Relaxed structures: RbSnCl2I

Films of RbSnCl2I with (110) faces were cut to different thicknesses. Each has the bulk's composition, and bare surfaces. Indices refer to the conventional cell of the ordered crystal (P-1). The in-plane lattice was held at the bulk's, and all atoms relaxed.

The (110) surface of RbSnCl2I (P-1), 4.6 Å film, relaxed in r2SCAN:
10
Lattice="8.3669 -0.075 0 -1.3516 9.4663 0 0 0 16.8146" pbc="T T F"
Cl 5.042 6.287 6.78
I 0.883 4.156 6.852
Sn 6.923 7.817 7.418
Rb 5.608 3.287 8.057
Cl 6.676 0.065 8.344
Cl 2.948 1.17 8.471
Rb 2.664 7.414 8.758
Sn 1.349 2.884 9.396
Cl 3.23 4.414 10.035
I 7.389 6.545 9.963

The (110) surface of RbSnCl2I (P-1), 4.6 Å film, relaxed in PBEsol:
10
Lattice="8.3355 -0.006 0 -1.2702 9.2749 0 0 0 16.8146" pbc="T T F"
I 0.912 4.462 6.728
Cl 5.134 6.076 6.816
Sn 7.055 7.475 7.579
Rb 5.588 3.178 8.213
Cl 2.855 1.316 8.316
Cl 5.472 9.248 8.498
Rb 2.739 7.386 8.602
Sn 1.272 3.089 9.235
Cl 3.194 4.488 9.998
I 7.416 6.102 10.087

The (110) surface of RbSnCl2I (P-1), 4.6 Å film, relaxed in HSE06:
10
Lattice="8.7066 -0.0567 0 -1.3851 9.5434 0 0 0 16.8146" pbc="T T F"
Cl 5.251 6.339 6.831
I 0.832 3.994 6.955
Sn 7.055 8.003 7.355
Rb 5.891 3.347 8.13
Cl 6.8 0.057 8.376
Cl 3.218 1.211 8.438
Rb 2.741 7.463 8.685
Sn 1.577 2.808 9.46
I -0.907 6.873 9.86
Cl 3.381 4.472 9.983

The (110) surface of RbSnCl2I (P-1), 9.2 Å film, relaxed in r2SCAN:
20
Lattice="8.3669 -0.075 0 -1.3516 9.4663 0 0 0 21.4044" pbc="T T F"
I 0.749 4.612 6.648
Cl 4.866 6.157 6.91
Cl 2.91 1.358 7.586
Sn 6.757 7.613 7.554
Rb 5.682 3.116 8.198
Cl 5.234 9.269 8.745
Sn 1.29 2.771 8.847
Rb 2.478 7.325 8.953
Cl 3.1 4.195 9.9
I 7.202 6.206 10.067
I 2.374 0.417 11.337
Cl 6.476 2.428 11.505
Rb 5.746 8.764 12.451
Sn -0.081 3.927 12.558
Cl 2.99 6.82 12.659
Rb 3.894 3.507 13.206
Cl 6.666 5.265 13.818
Sn 1.467 8.476 13.85
Cl 4.71 0.466 14.494
I 0.46 2.086 14.756

The (110) surface of RbSnCl2I (P-1), 9.2 Å film, relaxed in PBEsol:
20
Lattice="8.3355 -0.006 0 -1.2702 9.2749 0 0 0 21.4044" pbc="T T F"
Cl 5.007 6.008 6.812
I 0.641 4.605 6.859
Sn 6.934 7.389 7.545
Cl 2.823 1.4 7.646
Rb 5.626 3.073 8.213
Cl 5.372 9.193 8.493
Rb 2.677 7.285 8.741
Sn 1.299 2.768 9.074
Cl 3.153 4.246 9.954
I 7.056 6.17 10.182
I 2.539 0.404 11.222
Cl 6.441 2.328 11.451
Sn -0.04 3.812 12.331
Rb 5.647 8.564 12.663
Cl 2.952 6.656 12.912
Rb 3.968 3.501 13.191
Cl 6.771 5.174 13.759
Sn 1.39 8.46 13.86
I 0.618 1.975 14.546
Cl 4.587 0.566 14.592

The (110) surface of RbSnCl2I (P-1), 13.8 Å film, relaxed in r2SCAN:
30
Lattice="8.3669 -0.075 0 -1.3516 9.4663 0 0 0 25.9942" pbc="T T F"
I 0.627 4.626 6.589
Cl 4.815 6.102 6.823
Cl 2.785 1.346 7.483
Sn 6.721 7.543 7.454
Rb 5.568 3.077 8.121
Cl 5.192 9.284 8.48
Sn 1.18 2.754 8.765
Rb 2.438 7.373 8.848
Cl 2.989 4.175 9.809
I 7.07 6.214 10.058
I 2.219 0.483 11.292
Cl 6.321 2.278 11.474
Cl 3.014 6.867 12.242
Sn -0.257 3.859 12.365
Rb 5.803 8.595 12.775
Rb 3.726 3.417 13.219
Sn 1.419 8.227 13.629
Cl 6.514 5.145 13.752
Cl 4.559 0.267 14.52
I 0.294 2.137 14.703
I 2.459 5.797 15.936
Cl 6.54 7.836 16.185
Rb 7.091 4.639 17.146
Sn -0.018 9.332 17.229
Cl 4.337 2.727 17.514
Rb 3.961 8.934 17.873
Cl 8.095 1.198 18.511
Sn 2.807 4.468 18.54
Cl 4.713 5.909 19.171
I 0.535 7.461 19.405

The (110) surface of RbSnCl2I (P-1), 13.8 Å film, relaxed in PBEsol:
30
Lattice="8.3355 -0.006 0 -1.2702 9.2749 0 0 0 25.9942" pbc="T T F"
I 0.545 4.582 6.727
Cl 4.835 5.937 6.928
Sn 6.813 7.3 7.519
Cl 2.685 1.321 7.596
Rb 5.491 2.973 8.204
Cl 5.317 9.117 8.541
Sn 1.133 2.736 8.943
Rb 2.539 7.318 8.93
Cl 2.991 4.159 9.892
I 7.134 6.068 10.164
I 2.077 0.539 11.314
Cl 6.278 2.17 11.475
Sn -0.196 3.656 12.248
Cl 2.981 6.824 12.281
Rb 5.82 8.421 12.807
Rb 3.77 3.438 13.187
Cl 6.61 5.035 13.713
Sn 1.451 8.209 13.746
Cl 4.583 0.414 14.519
I 0.448 2.051 14.68
I 2.457 5.792 15.83
Cl 6.6 7.7 16.102
Rb 7.051 4.541 17.065
Sn 0.122 9.129 17.051
Cl 4.273 2.742 17.453
Rb 4.099 8.886 17.79
Cl -0.16 1.269 18.398
Sn 2.777 4.559 18.475
Cl 4.756 5.922 19.067
I 0.71 7.283 19.267

The (110) surface of RbSnCl2I (P-1), 13.8 Å film, relaxed in HSE06:
30
Lattice="8.7066 -0.0567 0 -1.3851 9.5434 0 0 0 25.9942" pbc="T T F"
I 0.627 4.63 6.694
Cl 5.023 6.095 6.766
Cl 2.964 1.41 7.427
Sn 6.907 7.577 7.379
Rb 5.766 3.114 8.115
Cl 5.344 9.355 8.26
Sn 1.321 2.7 8.763
Rb 2.634 7.387 8.809
Cl 3.094 4.163 9.815
I 7.206 6.366 10.031
I 2.314 0.379 11.343
Cl 6.583 2.307 11.461
Cl 3.281 6.982 12.238
Sn -0.404 3.953 12.347
Rb 6.07 8.73 12.851
Rb 3.873 3.405 13.143
Sn 1.641 8.238 13.647
Cl 6.662 5.153 13.757
Cl 4.745 0.284 14.534
I 0.307 2.268 14.651
I 2.737 5.769 15.963
Cl 6.849 7.971 16.179
Rb 7.308 4.747 17.185
Sn -0.085 9.491 17.231
Cl 4.599 2.779 17.734
Rb 4.177 9.02 17.879
Cl 8.364 1.181 18.567
Sn 3.036 4.558 18.615
Cl 4.92 6.039 19.228
I 0.609 7.561 19.3

The (110) surface of RbSnCl2I (P-1), 18.4 Å film, relaxed in r2SCAN:
40
Lattice="8.3669 -0.075 0 -1.3516 9.4663 0 0 0 30.5839" pbc="T T F"
I 0.456 4.612 6.516
Cl 4.702 6.058 6.819
Cl 2.665 1.334 7.357
Sn 6.588 7.508 7.471
Rb 5.44 3.019 8.121
Cl 5.044 9.205 8.555
Sn 1.044 2.701 8.659
Rb 2.27 7.317 8.76
Cl 2.823 4.126 9.726
I 6.985 6.138 10.055
I 2.12 0.482 11.186
Cl 6.226 2.283 11.479
Cl 2.908 6.8 12.105
Sn -0.343 3.862 12.354
Rb 5.675 8.576 12.666
Rb 3.663 3.364 13.33
Sn 1.284 8.136 13.47
Cl 6.455 5.124 13.774
Cl 4.415 0.143 14.421
I 0.241 2.085 14.692
I 2.225 5.923 15.892
Cl 6.418 7.79 16.163
Cl 4.377 2.809 16.81
Sn -0.17 9.338 17.114
Rb 7.169 4.569 17.254
Rb 3.806 8.823 17.918
Sn 2.809 4.146 18.23
Cl 7.925 1.133 18.479
Cl 4.606 5.65 19.105
I 0.346 7.526 19.398
I 3.848 1.795 20.529
Cl -0.358 3.882 20.858
Rb 0.196 0.691 21.824
Sn 1.421 5.307 21.925
Cl 4.437 8.195 22.029
Rb 5.392 4.915 22.463
Sn 4.245 0.426 23.113
Cl -0.199 6.674 23.227
Cl 6.131 1.875 23.765
I 2.01 3.396 24.068

The (110) surface of RbSnCl2I (P-1), 18.4 Å film, relaxed in PBEsol:
40
Lattice="8.3355 -0.006 0 -1.2702 9.2749 0 0 0 30.5839" pbc="T T F"
I 0.37 4.558 6.715
Cl 4.677 5.856 6.954
Cl 2.508 1.291 7.543
Sn 6.638 7.237 7.55
Rb 5.323 2.886 8.244
Cl 5.125 9.015 8.625
Sn 0.972 2.69 8.921
Rb 2.341 7.233 8.903
Cl 2.822 4.098 9.884
I 7.006 5.981 10.186
I 1.943 0.503 11.256
Cl 6.119 2.145 11.524
Sn -0.308 3.601 12.229
Cl 2.829 6.723 12.224
Rb 5.662 8.362 12.744
Rb 3.694 3.411 13.392
Cl 6.583 4.999 13.747
Sn 1.284 8.108 13.654
Cl 4.42 0.28 14.47
I 0.362 1.967 14.68
I 2.159 5.908 15.903
Cl 6.437 7.59 16.114
Cl 4.274 2.871 16.837
Sn -0.033 9.042 16.93
Rb 7.163 4.458 17.192
Rb 3.925 8.782 17.84
Cl 8.028 1.146 18.359
Sn 2.829 4.274 18.355
Cl 4.738 5.724 19.06
I 0.578 7.372 19.328
I 3.851 1.888 20.398
Cl -0.3 3.778 20.7
Rb 0.18 0.643 21.681
Sn 1.549 5.185 21.663
Cl 4.462 8.129 21.959
Rb 5.534 4.983 22.34
Sn 4.219 0.633 23.034
Cl 0.013 6.584 23.041
Cl 6.18 2.013 23.63
I 2.151 3.317 23.869

The (110) surface of RbSnCl2I (P-1), 18.4 Å film, relaxed in HSE06:
40
Lattice="8.7066 -0.0567 0 -1.3851 9.5434 0 0 0 30.5839" pbc="T T F"
I 0.503 4.63 6.594
Cl 4.948 6.032 6.781
Cl 2.85 1.412 7.295
Sn 6.816 7.531 7.38
Rb 5.651 3.035 8.122
Cl 5.239 9.26 8.338
Sn 1.208 2.681 8.651
Rb 2.485 7.321 8.724
Cl 2.964 4.128 9.732
I 7.235 6.3 10.018
I 2.325 0.404 11.188
Cl 6.487 2.295 11.464
Cl 3.171 6.881 12.133
Sn -0.452 3.91 12.303
Rb 5.945 8.681 12.718
Rb 3.844 3.376 13.319
Sn 1.498 8.177 13.462
Cl 6.676 5.12 13.759
Cl 4.622 0.137 14.44
I 0.309 2.153 14.586
I 2.275 5.928 15.998
Cl 6.669 7.888 16.144
Cl 4.615 2.905 16.825
Sn -0.299 9.448 17.122
Rb 7.446 4.648 17.265
Rb 3.961 8.887 17.866
Sn 3.036 4.171 18.281
Cl 8.119 1.144 18.451
Cl 4.804 5.73 19.12
I 0.259 7.678 19.396
I 4.056 1.725 20.566
Cl -0.38 3.954 20.852
Rb 0.099 0.761 21.86
Sn 1.376 5.4 21.933
Cl 4.667 8.309 22.246
Rb 5.64 4.99 22.461
Sn 4.474 0.494 23.204
Cl -0.266 6.669 23.289
Cl 6.343 1.993 23.803
I 2.081 3.452 23.99
